Relaxed crystal structures

EuMg (Pm-3m), relaxed in r2SCAN:
{"group": "Pm-3m", "cell": {"a": 4.021}, "sites": [["Eu", "1a", 0, 0, 0], ["Mg", "1b", 0.5, 0.5, 0.5]]}

MgNi (Pm-3m), no spin, relaxed in r2SCAN:
{"group": "Pm-3m", "cell": {"a": 3.013}, "sites": [["Ni", "1a", 0, 0, 0], ["Mg", "1b", 0.5, 0.5, 0.5]]}

MgHf (Pm-3m), relaxed in r2SCAN:
{"group": "Pm-3m", "cell": {"a": 3.478}, "sites": [["Hf", "1a", 0, 0, 0], ["Mg", "1b", 0.5, 0.5, 0.5]]}
